Relaxed point defects in GeZr3O8 (I-42m)

Each is one defect in a periodic cell, named by the atoms that it adds and removes. Nearby atoms may have rearranged, and its site needn't be the most stable one. Unless it was free, the lattice is the bulk crystal's, which may come from another functional.

One O vacancy (Ge5O39Zr15, charge +2), loosely relaxed in r2SCAN:
59
Lattice="7.5226 2.5075 -5.2468 -2.5075 7.5226 -5.2468 7.5226 2.5075 5.2468" pbc="T T T"
Zr 5.008 7.499 -7.848
Zr 7.568 9.952 -7.775
O 6.054 6.059 -6.857
O 4.033 9.029 -6.89
O 3.598 6.429 -6.185
O 1.451 8.61 -6.222
O 6.506 8.65 -6.145
Ge 2.498 7.504 -5.279
Zr 5.027 5.015 -5.246
Ge 7.52 7.492 -5.236
Zr 9.977 9.934 -5.167
O 3.626 3.56 -4.338
O 1.46 6.443 -4.262
O 8.608 8.533 -4.255
O 3.519 8.588 -4.272
O 11.411 11.402 -4.272
O 6.423 6.483 -4.249
O 1.012 4.01 -3.588
O 6.096 4.005 -3.581
O 8.994 5.869 -3.643
O 4.041 5.976 -3.589
O -1.012 6.057 -3.553
O 11.019 8.98 -3.552
O 9.017 11.014 -3.588
O 5.976 9.061 -3.53
Zr 5.068 2.487 -2.656
Zr 2.513 4.999 -2.652
Zr 5.024 7.473 -2.695
Zr 9.975 7.466 -2.621
Zr 7.519 10.038 -2.583
Zr 7.458 5.09 -2.515
O 8.485 3.474 -1.813
O 3.584 3.549 -1.695
O 11.574 6.512 -1.717
O 1.543 1.566 -1.64
O 1.601 6.533 -1.629
O 6.505 6.618 -1.593
O 8.535 8.52 -1.632
O 3.627 8.686 -1.602
O 11.124 3.921 -0.994
O 1.117 3.987 -0.966
O 8.968 6.088 -0.964
O 6.148 4.003 -0.91
O 3.977 6.152 -0.928
O 14.087 6.245 -0.873
O 6.222 9.101 -0.849
Ge 4.641 9.686 -0.403
Zr 2.592 2.609 -0.124
Zr 7.524 2.519 0.008
Ge 10.053 5.001 -0.023
Ge 5.044 5.069 0.014
Zr 7.546 7.561 0.063
O 3.972 3.92 0.908
O 8.952 3.933 0.902
O 6.101 6.112 1.007
O 3.304 1.472 1.572
O 6.511 3.474 1.709
Zr 4.873 2.486 2.473
Zr 7.502 5.012 2.629

One O vacancy (Ge5O39Zr15, charge -2), loosely relaxed in r2SCAN:
59
Lattice="7.5226 2.5075 -5.2468 -2.5075 7.5226 -5.2468 7.5226 2.5075 5.2468" pbc="T T T"
Zr 5.004 7.549 -7.886
Zr 7.586 9.995 -7.889
O 5.988 6.007 -6.915
O 4.03 9.045 -6.914
O 3.608 6.444 -6.185
O 1.48 8.566 -6.241
O 6.452 8.62 -6.19
Ge 2.53 7.519 -5.256
Ge 7.532 7.539 -5.258
Zr 5.059 4.989 -5.247
Zr 10.084 10.079 -5.241
Ge 7.74 2.722 -5.082
O 3.569 3.586 -4.29
O 1.478 6.437 -4.29
O 6.422 6.507 -4.295
O 3.585 8.628 -4.324
O 8.606 8.595 -4.295
O 11.524 11.482 -4.317
O 1.008 4.01 -3.6
O 4.031 6.01 -3.555
O 9.043 5.987 -3.576
O 11.015 9.05 -3.569
O 6.002 9.062 -3.587
O 9.029 11.024 -3.596
O 5.921 4.037 -3.536
O -0.95 5.936 -3.55
Zr 7.488 5.038 -2.663
Zr 4.987 2.488 -2.602
Zr 2.52 4.985 -2.606
Zr 5.026 7.539 -2.614
Zr 10.048 7.492 -2.643
Zr 7.529 9.999 -2.611
O 8.489 3.466 -1.824
O 1.493 1.495 -1.731
O 6.54 6.548 -1.665
O 3.448 8.457 -1.722
O 8.534 8.496 -1.671
O 3.466 3.457 -1.634
O 1.557 6.525 -1.646
O 11.53 6.523 -1.639
O 1.041 3.98 -1.002
O 8.957 6.096 -0.964
O 6.054 8.929 -0.953
O 6.083 3.933 -0.932
O 11.119 3.947 -0.936
O 13.921 6.018 -0.949
O 3.965 6.084 -0.919
Zr 2.385 2.376 0.03
Zr 7.532 2.525 -0.028
Ge 5.009 4.992 0.033
Ge 10.035 5.034 -0.019
Zr 7.5 7.556 -0.018
O 8.948 3.93 0.865
O 6.102 6.076 0.948
O 3.953 3.954 1.012
O 3.47 1.544 1.703
O 6.551 3.508 1.659
Zr 5.045 2.527 2.635
Zr 7.506 5.046 2.63

One O vacancy (Ge5O39Zr15, charge -4), loosely relaxed in r2SCAN:
59
Lattice="7.5226 2.5075 -5.2468 -2.5075 7.5226 -5.2468 7.5226 2.5075 5.2468" pbc="T T T"
Zr 5.004 7.584 -7.896
Zr 7.494 10.084 -7.923
O 5.94 5.976 -6.969
O 3.985 9.038 -6.92
O 3.599 6.448 -6.184
O 1.416 8.539 -6.235
O 6.401 8.562 -6.202
Ge 2.506 7.528 -5.256
Ge 7.532 7.534 -5.266
Zr 10.082 10.097 -5.274
Zr 5.052 5.006 -5.24
Zr 5.013 10.005 -5.24
Ge 7.752 2.735 -5.088
O 8.57 8.677 -4.356
O 3.578 3.585 -4.277
O 1.492 6.383 -4.333
O 6.386 6.509 -4.34
O 3.654 8.56 -4.348
O 11.579 11.475 -4.336
O 1.022 3.998 -3.629
O -0.934 5.925 -3.563
O 8.984 6.16 -3.618
O 6.025 9.053 -3.59
O 10.995 9.095 -3.571
O 9.054 11.062 -3.605
O 5.955 4.028 -3.536
O 4.046 5.986 -3.529
Zr 7.603 4.932 -2.676
Zr 4.943 2.552 -2.564
Zr 2.496 5.014 -2.601
Zr 5.064 7.532 -2.603
Zr 10.076 7.52 -2.647
Zr 7.546 10.03 -2.63
O 1.529 1.531 -1.79
O 8.453 3.403 -1.656
O 1.57 6.541 -1.658
O 6.571 6.531 -1.701
O 3.468 8.481 -1.731
O 8.535 8.495 -1.706
O 3.542 3.601 -1.637
O 11.486 6.519 -1.588
O 0.98 3.931 -1.017
O 11.109 3.969 -0.951
O 8.962 6.063 -0.979
O 6.06 8.886 -0.998
O 6.07 3.89 -0.894
O 13.863 6.033 -0.942
O 3.993 6.142 -0.892
Zr 7.491 7.541 -0.063
Ge 5.001 4.984 0.02
Ge 10.04 5.038 0.001
Zr 2.142 2.125 0.284
O 8.965 3.925 0.886
O 6.127 6.066 0.914
O 4.008 4.018 1.11
O 3.663 1.474 1.66
O 6.589 3.476 1.687
Zr 7.526 5.06 2.617
Zr 5.048 2.572 2.661

One O vacancy (Ge5O39Zr15, charge -3, atomic moments summing to 0.7 μB), loosely relaxed in r2SCAN:
59
Lattice="7.5226 2.5075 -5.2468 -2.5075 7.5226 -5.2468 7.5226 2.5075 5.2468" pbc="T T T"
Zr 5.002 7.579 -7.895
Zr 7.553 10.045 -7.917
O 5.953 5.989 -6.952
O 4 9.048 -6.917
O 3.601 6.452 -6.183
O 1.429 8.556 -6.226
O 6.425 8.589 -6.204
Ge 2.513 7.53 -5.255
Ge 7.536 7.537 -5.266
Zr 5.023 10.028 -5.263
Zr 10.085 10.091 -5.26
Zr 5.057 5.002 -5.24
Ge 7.739 2.715 -5.107
O 3.575 3.582 -4.271
O 1.489 6.407 -4.312
O 6.407 6.507 -4.325
O 3.635 8.588 -4.342
O 8.588 8.647 -4.335
O 11.559 11.469 -4.329
O 1.018 4.007 -3.615
O -0.939 5.934 -3.562
O 9.016 6.111 -3.586
O 6.017 9.056 -3.598
O 11.007 9.078 -3.571
O 9.05 11.044 -3.595
O 5.948 4.028 -3.539
O 4.046 5.988 -3.535
Zr 7.556 4.992 -2.679
Zr 4.949 2.534 -2.572
Zr 2.515 4.988 -2.597
Zr 5.042 7.544 -2.613
Zr 10.075 7.522 -2.635
Zr 7.539 10.019 -2.63
O 1.507 1.512 -1.772
O 8.48 3.437 -1.749
O 1.553 6.524 -1.661
O 6.557 6.533 -1.699
O 3.454 8.467 -1.732
O 8.531 8.5 -1.692
O 3.509 3.538 -1.607
O 11.499 6.519 -1.592
O 1.005 3.933 -1.001
O 8.953 6.078 -0.967
O 6.047 8.893 -0.99
O 6.083 3.916 -0.914
O 11.115 3.957 -0.94
O 13.883 6.029 -0.948
O 3.977 6.119 -0.9
Ge 4.998 4.983 0.025
Ge 10.042 5.041 -0.009
Zr 7.494 7.549 -0.047
Zr 2.187 2.173 0.208
O 8.964 3.926 0.87
O 6.118 6.068 0.924
O 3.984 3.985 1.079
O 3.604 1.509 1.692
O 6.581 3.487 1.673
Zr 7.513 5.06 2.616
Zr 5.056 2.567 2.657

One O vacancy (Ge5O39Zr15, charge -1, atomic moments summing to 0.7 μB), loosely relaxed in r2SCAN:
59
Lattice="7.5226 2.5075 -5.2468 -2.5075 7.5226 -5.2468 7.5226 2.5075 5.2468" pbc="T T T"
Zr 5.005 7.537 -7.888
Zr 7.6 10.003 -7.847
O 5.997 6.025 -6.919
O 4.035 9.043 -6.911
O 3.602 6.441 -6.187
O 1.484 8.567 -6.245
O 6.469 8.621 -6.179
Zr 5.031 4.993 -5.263
Ge 2.526 7.517 -5.257
Ge 7.536 7.515 -5.256
Zr 10.072 10.064 -5.231
Ge 7.702 2.712 -5.075
O 3.578 3.578 -4.315
O 1.459 6.449 -4.288
O 6.454 6.447 -4.3
O 3.589 8.612 -4.316
O 8.621 8.556 -4.286
O 11.48 11.486 -4.314
O 1.001 4.02 -3.594
O 5.966 4.037 -3.556
O 9.025 5.925 -3.575
O -0.966 5.995 -3.559
O 4.036 6.006 -3.559
O 6.003 9.039 -3.586
O 11.015 9.038 -3.565
O 9.015 11.008 -3.596
Zr 10.015 7.48 -2.658
Zr 5.014 2.469 -2.644
Zr 2.523 4.983 -2.616
Zr 7.464 5.057 -2.6
Zr 4.993 7.551 -2.608
Zr 7.512 9.998 -2.604
O 8.485 3.465 -1.814
O 1.517 1.516 -1.725
O 3.515 3.477 -1.669
O 11.521 6.521 -1.664
O 6.517 6.566 -1.65
O 3.448 8.483 -1.7
O 8.531 8.495 -1.664
O 1.555 6.507 -1.637
O 1.051 3.948 -0.993
O 8.935 6.085 -0.962
O 11.092 3.925 -0.942
O 6.117 3.964 -0.933
O 3.963 6.097 -0.923
O 13.952 6.095 -0.94
O 6.081 8.967 -0.932
Zr 2.478 2.443 -0.014
Zr 7.534 2.517 -0.02
Ge 5.017 5.008 0.023
Ge 10.022 5.023 -0.019
Zr 7.498 7.56 -0.003
O 8.933 3.935 0.882
O 3.954 3.949 0.979
O 6.095 6.096 0.954
O 3.476 1.524 1.694
O 6.537 3.498 1.66
Zr 5.025 2.523 2.626
Zr 7.507 5.026 2.623
